Relaxed surfaces of MgZn3Te4 (P-43m)

Miller indices refer to the conventional cell with roughly a = 6.2 Å. A slab's termination, or an adsorbate's site, needn't be the most stable one. Unless it was free, the lattice is the bulk crystal's, which may come from another functional.

A (100) slab with NH3 added as an adsorbate (3 H, 2 Mg, 1 N, 8 Te and 6 Zn atoms), relaxed in r2SCAN with the first 11 atoms held:
20
Lattice="6.2052 0 0 0 6.2052 0 0 0 26.7304" pbc="T T F"
Zn 3.103 0 7.297
Te 4.753 1.801 7.354
Te 1.452 4.405 7.354
Mg 0 0 8.96
Zn 3.103 3.103 9.039
Te 1.602 1.566 10.61
Te 4.604 4.64 10.61
Zn 3.103 0 12.148
Zn 0 3.103 12.082
Te 4.64 1.602 13.62
Te 1.566 4.604 13.62
Zn 3.073 3.11 15.182
Mg 6.201 6.161 15.258
Te 1.728 1.506 16.84
Te 4.41 4.752 16.862
Zn 5.858 2.786 17.395
H 3.826 1.666 18.61
H 5.112 0.681 18.828
N 4.822 1.656 18.841
H 4.931 2.016 19.782

A (100) slab (2 Mg, 8 Te and 6 Zn atoms), relaxed in r2SCAN with the first 11 atoms held:
16
Lattice="6.2052 0 0 0 6.2052 0 0 0 26.7304" pbc="T T F"
Zn 3.103 0 7.297
Te 4.753 1.801 7.354
Te 1.452 4.405 7.354
Mg 0 0 8.96
Zn 3.103 3.103 9.039
Te 1.602 1.566 10.61
Te 4.604 4.64 10.61
Zn 3.103 0 12.148
Zn 0 3.103 12.082
Te 4.64 1.602 13.62
Te 1.566 4.604 13.62
Zn 3.107 3.109 15.188
Mg 0.001 0.002 15.269
Te 1.804 1.454 16.874
Zn 6.202 3.098 16.931
Te 4.407 4.754 16.875
